Relaxed structures: Pm-3m Ni3Si(100) on C2/c Y2SiO5(20-1)

10 cells of Ni3Si(100) on 2 of Y2SiO5(20-1), with [010] along [010]; the film is strained by +3.4% and −3.1% in the plane and +0.3% along its normal. The learned potential PET-MAD placed the film on the substrate, for up to three pairs of terminations. DFT then relaxed up to 6 Å on each side of the interface, with the rest of the substrate held and the rest of the film rigid, and the same atoms of each slab alone.

The strained slab of Pm-3m Ni3Si(100) alone (120 Ni and 40 Si atoms), relaxed in r2SCAN+rVV10:
160
Lattice="6.704 0 0 0 17.875 0 0 0 25.6" pbc="T T F"
Ni 0.757 0.644 6.761
Ni 4.109 0.644 6.761
Ni 2.433 2.431 6.808
Ni 5.785 2.431 6.808
Ni 0.757 4.218 6.761
Ni 4.109 4.218 6.761
Ni 2.433 6.006 6.808
Ni 5.785 6.006 6.808
Ni 0.757 7.794 6.761
Ni 4.109 7.794 6.761
Ni 2.433 9.581 6.808
Ni 5.785 9.581 6.808
Ni 0.757 11.369 6.761
Ni 4.109 11.369 6.761
Ni 2.433 13.156 6.808
Ni 5.785 13.156 6.808
Ni 0.757 14.944 6.761
Ni 4.109 14.944 6.761
Ni 2.433 16.731 6.808
Ni 5.785 16.731 6.808
Ni 2.432 0.644 8.439
Ni 5.784 0.644 8.439
Si 0.757 2.431 8.394
Si 4.109 2.431 8.394
Ni 2.432 4.219 8.439
Ni 5.784 4.219 8.439
Si 0.757 6.006 8.394
Si 4.109 6.006 8.394
Ni 2.432 7.794 8.439
Ni 5.784 7.794 8.439
Si 0.757 9.581 8.394
Si 4.109 9.581 8.394
Ni 2.432 11.369 8.439
Ni 5.784 11.369 8.439
Si 0.757 13.156 8.394
Si 4.109 13.156 8.394
Ni 2.432 14.944 8.439
Ni 5.784 14.944 8.439
Si 0.757 16.731 8.394
Si 4.109 16.731 8.394
Ni 0.757 0.643 10.146
Ni 4.109 0.643 10.146
Ni 0.757 4.218 10.146
Ni 4.109 4.218 10.146
Ni 0.757 7.794 10.146
Ni 4.109 7.794 10.146
Ni 0.757 11.369 10.146
Ni 4.109 11.369 10.146
Ni 0.757 14.944 10.146
Ni 4.109 14.944 10.146
Ni 2.433 2.431 10.155
Ni 5.785 2.431 10.155
Ni 2.433 6.006 10.155
Ni 5.785 6.006 10.155
Ni 2.433 9.581 10.155
Ni 5.785 9.581 10.155
Ni 2.433 13.156 10.155
Ni 5.785 13.156 10.155
Ni 2.433 16.731 10.155
Ni 5.785 16.731 10.155
Ni 2.433 0.643 11.877
Ni 5.785 0.643 11.877
Si 0.757 2.431 11.877
Si 4.109 2.431 11.877
Ni 2.433 4.218 11.877
Ni 5.785 4.218 11.877
Si 0.757 6.006 11.877
Si 4.109 6.006 11.877
Ni 2.433 7.794 11.877
Ni 5.785 7.794 11.877
Si 0.757 9.581 11.877
Si 4.109 9.581 11.877
Ni 2.433 11.369 11.877
Ni 5.785 11.369 11.877
Si 0.757 13.156 11.877
Si 4.109 13.156 11.877
Ni 2.433 14.944 11.877
Ni 5.785 14.944 11.877
Si 0.757 16.731 11.877
Si 4.109 16.731 11.877
Ni 0.757 0.643 13.611
Ni 4.109 0.643 13.611
Ni 2.433 2.431 13.611
Ni 5.785 2.431 13.611
Ni 0.757 4.218 13.611
Ni 4.109 4.218 13.611
Ni 2.433 6.006 13.611
Ni 5.785 6.006 13.611
Ni 0.757 7.794 13.611
Ni 4.109 7.794 13.611
Ni 2.433 9.581 13.611
Ni 5.785 9.581 13.611
Ni 0.757 11.369 13.611
Ni 4.109 11.369 13.611
Ni 2.433 13.156 13.611
Ni 5.785 13.156 13.611
Ni 0.757 14.944 13.611
Ni 4.109 14.944 13.611
Ni 2.433 16.731 13.611
Ni 5.785 16.731 13.611
Ni 2.432 0.643 15.336
Ni 5.784 0.643 15.336
Si 0.759 2.431 15.322
Si 4.111 2.431 15.322
Ni 2.432 4.218 15.336
Ni 5.784 4.218 15.336
Si 0.759 6.006 15.322
Si 4.111 6.006 15.322
Ni 2.432 7.793 15.336
Ni 5.784 7.793 15.336
Si 0.759 9.581 15.322
Si 4.111 9.581 15.322
Ni 2.432 11.368 15.336
Ni 5.784 11.368 15.336
Si 0.759 13.156 15.322
Si 4.111 13.156 15.322
Ni 2.432 14.943 15.336
Ni 5.784 14.943 15.336
Si 0.759 16.731 15.322
Si 4.111 16.731 15.322
Ni 0.756 0.644 17.08
Ni 4.108 0.644 17.08
Ni 2.432 2.433 17.057
Ni 5.784 2.433 17.057
Ni 0.756 4.219 17.08
Ni 4.108 4.219 17.08
Ni 2.432 6.008 17.057
Ni 5.784 6.008 17.057
Ni 0.756 7.794 17.08
Ni 4.108 7.794 17.08
Ni 2.432 9.583 17.057
Ni 5.784 9.583 17.057
Ni 0.756 11.369 17.08
Ni 4.108 11.369 17.08
Ni 2.432 13.158 17.057
Ni 5.784 13.158 17.057
Ni 0.756 14.944 17.08
Ni 4.108 14.944 17.08
Ni 2.432 16.733 17.057
Ni 5.784 16.733 17.057
Si 0.758 2.432 18.688
Si 4.109 2.432 18.688
Si 0.758 6.006 18.688
Si 4.109 6.006 18.688
Si 0.758 9.582 18.688
Si 4.109 9.582 18.688
Si 0.758 13.156 18.688
Si 4.109 13.156 18.688
Si 0.758 16.732 18.688
Si 4.109 16.732 18.688
Ni 2.434 0.643 18.825
Ni 5.786 0.643 18.825
Ni 2.434 4.218 18.825
Ni 5.786 4.218 18.825
Ni 2.434 7.793 18.825
Ni 5.786 7.793 18.825
Ni 2.434 11.368 18.825
Ni 5.786 11.368 18.825
Ni 2.434 14.943 18.825
Ni 5.786 14.943 18.825

The interface (120 Ni, 120 O, 64 Si and 48 Y atoms), relaxed in r2SCAN+rVV10:
352
Lattice="6.704 0 0 0 17.875 0 0 0 48" pbc="T T F"
O 3.131 0.918 6.774
O 6.483 9.856 6.774
O 0.349 5.807 7.325
O 3.701 14.744 7.325
Y 4.958 5.235 7.712
O 4.934 7.508 7.73
Y 1.606 14.172 7.712
O 1.582 16.445 7.73
O 3.585 3.387 7.807
O 0.233 12.325 7.807
Si 2.755 1.951 7.926
Y 0.362 7.988 7.901
Si 6.107 10.889 7.926
Y 3.714 16.925 7.901
O 2.525 8.719 8.149
O 5.877 17.656 8.149
O 1.224 2.347 8.398
O 4.576 11.284 8.398
O 3.182 6.132 8.744
Si 3.66 7.705 8.721
O 6.534 15.07 8.744
Si 0.308 16.643 8.721
Y 5.622 1.935 8.793
Y 2.27 10.873 8.793
Y 1.448 4.76 8.88
Y 4.8 13.697 8.88
O 3.427 1.187 9.257
O 5.942 4.146 9.262
O 0.075 10.125 9.257
O 2.59 13.084 9.262
O 0.807 6.858 9.878
O 4.159 15.795 9.878
O 4.192 8.215 10.164
O 0.84 17.152 10.164
O 6.092 1.834 10.827
O 2.74 10.772 10.827
Y 1.714 1.258 10.971
Y 5.066 10.195 10.971
O 1.453 3.858 11.151
O 4.805 12.796 11.151
Si 0.591 7.222 11.431
Si 3.943 16.159 11.431
Y 5.89 4.036 11.497
Y 2.538 12.974 11.497
O 3.839 4.965 11.598
O 0.487 13.903 11.598
O 6.633 8.68 11.707
O 3.281 17.618 11.707
O 3.361 2.421 12.054
O 6.266 6.15 12.084
O 0.009 11.358 12.054
O 2.914 15.087 12.084
Si 2.741 3.924 12.187
Y 4.201 7.116 12.173
Si 6.093 12.862 12.187
Y 0.849 16.053 12.173
O 1.938 7.293 12.383
O 5.29 16.231 12.383
Y 5.062 0.92 12.575
Y 1.71 9.857 12.575
O 0.649 0.375 12.783
O 4.001 9.313 12.783
O 5.722 2.968 13.448
O 2.37 11.906 13.448
O 2.37 4.363 13.695
O 5.722 13.301 13.695
O 4.001 6.956 14.36
O 0.649 15.894 14.36
Y 1.71 6.412 14.568
Y 5.062 15.349 14.568
O 5.29 0.038 14.76
O 1.938 8.976 14.76
Y 0.849 0.216 14.97
Si 6.093 3.407 14.955
Y 4.201 9.153 14.97
Si 2.741 12.345 14.955
O 2.914 1.182 15.058
O 0.009 4.911 15.089
O 6.266 10.119 15.058
O 3.361 13.848 15.089
O 0.438 2.356 15.624
O 6.695 7.564 15.593
O 3.79 11.293 15.624
O 3.344 16.502 15.593
Si 3.963 0.131 15.727
Y 2.503 3.322 15.712
Si 0.611 9.068 15.727
Y 5.855 12.259 15.712
O 4.766 3.5 15.922
O 1.414 12.437 15.922
Y 4.994 6.064 16.114
Y 1.642 15.001 16.114
O 2.703 5.519 16.322
O 6.055 14.457 16.322
O 4.334 8.112 16.987
O 0.982 17.049 16.987
O 4.334 0.57 17.235
O 0.982 9.507 17.235
O 2.703 3.162 17.899
O 6.055 12.1 17.899
Y 4.994 2.618 18.107
Y 1.642 11.555 18.107
O 4.766 5.182 18.299
O 1.414 14.119 18.299
Y 2.503 5.36 18.509
Si 3.963 8.551 18.495
Y 5.855 14.297 18.509
Si 0.611 17.488 18.495
O 6.695 1.117 18.628
O 0.438 6.325 18.598
O 3.344 10.054 18.628
O 3.79 15.263 18.598
O 0.009 3.771 19.133
O 3.361 12.708 19.133
O 2.914 7.5 19.163
O 6.266 16.437 19.163
Si 6.093 5.274 19.266
Y 0.849 8.466 19.251
Si 2.741 14.212 19.266
Y 4.201 17.403 19.251
O 5.29 8.643 19.461
O 1.938 17.581 19.461
Y 1.71 2.27 19.653
Y 5.062 11.207 19.653
O 4.001 1.725 19.861
O 0.649 10.663 19.861
O 2.37 4.318 20.526
O 5.722 13.255 20.526
O 5.722 5.713 20.774
O 2.37 14.651 20.774
O 0.649 8.306 21.439
O 4.001 17.244 21.439
Y 5.062 7.761 21.647
Y 1.71 16.699 21.647
O 1.938 1.388 21.839
O 5.29 10.326 21.839
Y 4.198 1.569 22.049
Si 2.74 4.763 22.028
Y 0.845 10.532 22.036
Si 6.113 13.704 22.029
O 6.7 15.218 22.14
O 6.267 2.531 22.174
O 3.374 6.257 22.157
O 2.93 11.445 22.187
O 3.772 3.71 22.723
O 3.401 8.886 22.744
O 0.49 12.678 22.68
O 0.004 17.844 22.667
Si 0.618 1.471 22.829
Y 5.847 4.675 22.798
Y 2.557 13.597 22.815
Si 3.993 10.404 22.857
O 1.4 4.872 22.965
O 4.804 13.766 23.021
Y 1.641 7.42 23.162
Y 5 16.356 23.184
O 6.028 6.883 23.436
O 2.689 15.794 23.439
O 0.958 9.446 23.949
O 4.317 0.493 24.001
O 0.991 1.899 24.337
O 4.376 10.855 24.357
O 6.136 4.562 24.971
O 2.788 13.479 25.043
Y 1.701 3.939 25.118
O 1.476 6.508 25.334
Y 5.054 12.906 25.254
O 4.828 15.426 25.368
Si 4.016 0.932 25.529
Si 0.649 9.913 25.462
Y 5.862 6.718 25.574
O 0.029 11.429 25.591
Y 2.482 15.659 25.594
O 3.298 2.399 25.667
O 0.47 16.724 25.748
O 3.587 5.113 25.949
O 3.814 7.667 25.959
O 6.285 8.855 26.066
O 0.215 14.186 26.233
O 2.974 17.744 26.169
O 5.42 1.198 26.314
Si 2.786 6.482 26.301
O 2.05 10.11 26.252
Si 6.14 15.625 26.323
Y 4.241 9.816 26.417
Y 0.949 0.986 26.477
Y 5.119 3.453 26.582
Y 1.797 12.359 26.656
O 0.675 3.211 26.911
O 4.04 11.922 26.971
O 2.19 6.401 27.814
O 5.555 16.073 27.783
Ni 0.591 3.659 28.866
Ni 4.349 11.553 28.91
Ni 0.504 7.761 29.142
Ni 3.875 14.698 29.122
Ni 3.929 0.597 29.195
Ni 4.3 3.967 29.246
Si 5.81 5.813 29.23
Ni 4.423 7.812 29.187
Ni 1.115 14.668 29.172
Ni 0.979 0.523 29.285
Si 2.496 2.338 29.346
Si 5.83 9.591 29.345
Ni 0.854 11.245 29.276
Si 2.465 16.575 29.328
Si 5.932 16.615 29.324
Si 2.543 5.863 29.354
Si 2.527 9.421 29.366
Si 5.994 13.043 29.382
Si 5.779 2.153 29.459
Si 2.5 12.945 29.511
Ni 2.444 4.093 30.796
Ni 0.803 5.851 30.817
Ni 2.496 7.627 30.798
Ni 5.873 14.823 30.77
Ni 5.832 0.448 30.876
Ni 4.198 5.858 30.898
Ni 2.579 11.192 30.943
Ni 4.2 16.561 30.86
Ni 0.838 2.267 31.037
Ni 5.912 4.053 30.993
Ni 0.83 9.427 30.98
Ni 4.191 9.429 31.016
Ni 5.822 11.227 30.966
Ni 4.24 13.034 31.002
Ni 0.837 16.562 30.96
Ni 2.523 0.464 31.111
Ni 4.139 2.275 31.074
Ni 5.865 7.639 31.087
Ni 0.828 13 31.096
Ni 2.525 14.794 31.117
Ni 4.25 0.449 32.719
Ni 0.771 0.469 32.704
Si 5.862 2.298 32.747
Ni 0.883 4.109 32.691
Ni 4.146 4.107 32.669
Si 2.501 5.84 32.713
Si 5.872 5.851 32.72
Ni 0.915 7.612 32.685
Ni 4.116 7.608 32.69
Si 2.51 9.426 32.747
Ni 0.842 11.186 32.697
Ni 4.183 11.212 32.721
Ni 0.767 14.815 32.709
Ni 4.28 14.821 32.693
Si 2.524 16.575 32.746
Si 5.858 16.576 32.737
Si 2.494 2.272 32.768
Si 5.87 9.409 32.754
Si 2.544 13.01 32.762
Si 5.855 12.992 32.777
Ni 2.515 0.488 34.447
Ni 5.867 0.488 34.447
Ni 0.839 2.275 34.447
Ni 4.191 2.275 34.447
Ni 2.515 4.063 34.447
Ni 5.867 4.063 34.447
Ni 0.839 5.85 34.447
Ni 4.191 5.85 34.447
Ni 2.515 7.638 34.447
Ni 5.867 7.638 34.447
Ni 0.839 9.425 34.447
Ni 4.191 9.425 34.447
Ni 2.515 11.213 34.447
Ni 5.867 11.213 34.447
Ni 0.839 13 34.447
Ni 4.191 13 34.447
Ni 2.515 14.788 34.447
Ni 5.867 14.788 34.447
Ni 0.839 16.575 34.447
Ni 4.191 16.575 34.447
Ni 0.839 0.488 36.181
Ni 4.191 0.488 36.181
Si 2.515 2.275 36.181
Si 5.867 2.275 36.181
Ni 0.839 4.063 36.181
Ni 4.191 4.063 36.181
Si 2.515 5.85 36.181
Si 5.867 5.85 36.181
Ni 0.839 7.638 36.181
Ni 4.191 7.638 36.181
Si 2.515 9.425 36.181
Si 5.867 9.425 36.181
Ni 0.839 11.213 36.181
Ni 4.191 11.213 36.181
Si 2.515 13 36.181
Si 5.867 13 36.181
Ni 0.839 14.788 36.181
Ni 4.191 14.788 36.181
Si 2.515 16.575 36.181
Si 5.867 16.575 36.181
Ni 2.515 0.487 37.904
Ni 5.867 0.487 37.904
Ni 0.838 2.276 37.9
Ni 4.189 2.276 37.9
Ni 2.515 4.062 37.904
Ni 5.867 4.062 37.904
Ni 0.838 5.851 37.9
Ni 4.189 5.851 37.9
Ni 2.515 7.637 37.904
Ni 5.867 7.637 37.904
Ni 0.838 9.426 37.9
Ni 4.189 9.426 37.9
Ni 2.515 11.212 37.904
Ni 5.867 11.212 37.904
Ni 0.838 13.001 37.9
Ni 4.189 13.001 37.9
Ni 2.515 14.787 37.904
Ni 5.867 14.787 37.904
Ni 0.838 16.576 37.9
Ni 4.189 16.576 37.9
Ni 0.839 0.489 39.618
Ni 4.191 0.489 39.618
Ni 0.839 4.064 39.618
Ni 4.191 4.064 39.618
Ni 0.839 7.639 39.618
Ni 4.191 7.639 39.618
Ni 0.839 11.214 39.618
Ni 4.191 11.214 39.618
Ni 0.839 14.789 39.618
Ni 4.191 14.789 39.618
Si 2.514 2.275 39.652
Si 5.866 2.275 39.652
Si 2.514 5.85 39.652
Si 5.866 5.85 39.652
Si 2.514 9.425 39.652
Si 5.866 9.425 39.652
Si 2.514 13 39.652
Si 5.866 13 39.652
Si 2.514 16.575 39.652
Si 5.866 16.575 39.652
Ni 0.837 2.276 41.234
Ni 4.189 2.276 41.234
Ni 0.837 5.851 41.234
Ni 4.189 5.851 41.234
Ni 0.837 9.426 41.234
Ni 4.189 9.426 41.234
Ni 0.837 13.001 41.234
Ni 4.189 13.001 41.234
Ni 0.837 16.576 41.234
Ni 4.189 16.576 41.234
Ni 2.514 0.487 41.283
Ni 5.866 0.487 41.283
Ni 2.514 4.062 41.283
Ni 5.866 4.062 41.283
Ni 2.514 7.637 41.283
Ni 5.866 7.637 41.283
Ni 2.514 11.212 41.283
Ni 5.866 11.212 41.283
Ni 2.514 14.787 41.283
Ni 5.866 14.787 41.283

The strained slab of Pm-3m Ni3Si(100) alone (120 Ni and 40 Si atoms), relaxed in r2SCAN+rVV10:
160
Lattice="6.704 0 0 0 17.875 0 0 0 25.6" pbc="T T F"
Ni 0.804 0.474 6.731
Ni 4.156 0.474 6.731
Ni 0.804 4.05 6.731
Ni 4.156 4.05 6.731
Ni 0.804 7.625 6.731
Ni 4.156 7.625 6.731
Ni 0.804 11.2 6.731
Ni 4.156 11.2 6.731
Ni 0.804 14.774 6.731
Ni 4.156 14.774 6.731
Si 2.48 2.262 6.907
Si 5.832 2.262 6.907
Si 2.48 5.837 6.907
Si 5.832 5.837 6.907
Si 2.48 9.412 6.907
Si 5.832 9.412 6.907
Si 2.48 12.987 6.907
Si 5.832 12.987 6.907
Si 2.48 16.562 6.907
Si 5.832 16.562 6.907
Ni 2.48 0.475 8.495
Ni 5.832 0.475 8.495
Ni 0.804 2.262 8.528
Ni 4.156 2.262 8.528
Ni 2.48 4.05 8.495
Ni 5.832 4.05 8.495
Ni 0.804 5.837 8.528
Ni 4.156 5.837 8.528
Ni 2.48 7.625 8.495
Ni 5.832 7.625 8.495
Ni 0.804 9.412 8.528
Ni 4.156 9.412 8.528
Ni 2.48 11.2 8.495
Ni 5.832 11.2 8.495
Ni 0.804 12.987 8.528
Ni 4.156 12.987 8.528
Ni 2.48 14.775 8.495
Ni 5.832 14.775 8.495
Ni 0.804 16.562 8.528
Ni 4.156 16.562 8.528
Ni 0.804 0.475 10.241
Ni 4.156 0.475 10.241
Ni 0.804 4.05 10.241
Ni 4.156 4.05 10.241
Ni 0.804 7.625 10.241
Ni 4.156 7.625 10.241
Ni 0.804 11.2 10.241
Ni 4.156 11.2 10.241
Ni 0.804 14.775 10.241
Ni 4.156 14.775 10.241
Si 2.48 2.262 10.296
Si 5.832 2.262 10.296
Si 2.48 5.837 10.296
Si 5.832 5.837 10.296
Si 2.48 9.412 10.296
Si 5.832 9.412 10.296
Si 2.48 12.987 10.296
Si 5.832 12.987 10.296
Si 2.48 16.562 10.296
Si 5.832 16.562 10.296
Ni 2.48 0.475 11.989
Ni 5.832 0.475 11.989
Ni 0.804 2.262 11.989
Ni 4.156 2.262 11.989
Ni 2.48 4.05 11.989
Ni 5.832 4.05 11.989
Ni 0.804 5.837 11.989
Ni 4.156 5.837 11.989
Ni 2.48 7.625 11.989
Ni 5.832 7.625 11.989
Ni 0.804 9.412 11.989
Ni 4.156 9.412 11.989
Ni 2.48 11.2 11.989
Ni 5.832 11.2 11.989
Ni 0.804 12.987 11.989
Ni 4.156 12.987 11.989
Ni 2.48 14.775 11.989
Ni 5.832 14.775 11.989
Ni 0.804 16.562 11.989
Ni 4.156 16.562 11.989
Ni 0.804 0.475 13.723
Ni 4.156 0.475 13.723
Si 2.48 2.262 13.723
Si 5.832 2.262 13.723
Ni 0.804 4.05 13.723
Ni 4.156 4.05 13.723
Si 2.48 5.837 13.723
Si 5.832 5.837 13.723
Ni 0.804 7.625 13.723
Ni 4.156 7.625 13.723
Si 2.48 9.412 13.723
Si 5.832 9.412 13.723
Ni 0.804 11.2 13.723
Ni 4.156 11.2 13.723
Si 2.48 12.987 13.723
Si 5.832 12.987 13.723
Ni 0.804 14.775 13.723
Ni 4.156 14.775 13.723
Si 2.48 16.562 13.723
Si 5.832 16.562 13.723
Ni 2.48 0.474 15.446
Ni 5.832 0.474 15.446
Ni 0.803 2.263 15.442
Ni 4.154 2.263 15.442
Ni 2.48 4.049 15.446
Ni 5.832 4.049 15.446
Ni 0.803 5.838 15.442
Ni 4.154 5.838 15.442
Ni 2.48 7.624 15.446
Ni 5.832 7.624 15.446
Ni 0.803 9.413 15.442
Ni 4.154 9.413 15.442
Ni 2.48 11.199 15.446
Ni 5.832 11.199 15.446
Ni 0.803 12.988 15.442
Ni 4.154 12.988 15.442
Ni 2.48 14.774 15.446
Ni 5.832 14.774 15.446
Ni 0.803 16.563 15.442
Ni 4.154 16.563 15.442
Ni 0.804 0.476 17.16
Ni 4.156 0.476 17.16
Si 2.479 2.262 17.194
Si 5.831 2.262 17.194
Ni 0.804 4.051 17.16
Ni 4.156 4.051 17.16
Si 2.479 5.837 17.194
Si 5.831 5.837 17.194
Ni 0.804 7.626 17.16
Ni 4.156 7.626 17.16
Si 2.479 9.412 17.194
Si 5.831 9.412 17.194
Ni 0.804 11.201 17.16
Ni 4.156 11.201 17.16
Si 2.479 12.987 17.194
Si 5.831 12.987 17.194
Ni 0.804 14.776 17.16
Ni 4.156 14.776 17.16
Si 2.479 16.562 17.194
Si 5.831 16.562 17.194
Ni 2.479 0.474 18.825
Ni 5.831 0.474 18.825
Ni 0.802 2.263 18.776
Ni 4.154 2.263 18.776
Ni 2.479 4.049 18.825
Ni 5.831 4.049 18.825
Ni 0.802 5.838 18.776
Ni 4.154 5.838 18.776
Ni 2.479 7.624 18.825
Ni 5.831 7.624 18.825
Ni 0.802 9.413 18.776
Ni 4.154 9.413 18.776
Ni 2.479 11.199 18.825
Ni 5.831 11.199 18.825
Ni 0.802 12.988 18.776
Ni 4.154 12.988 18.776
Ni 2.479 14.774 18.825
Ni 5.831 14.774 18.825
Ni 0.802 16.563 18.776
Ni 4.154 16.563 18.776
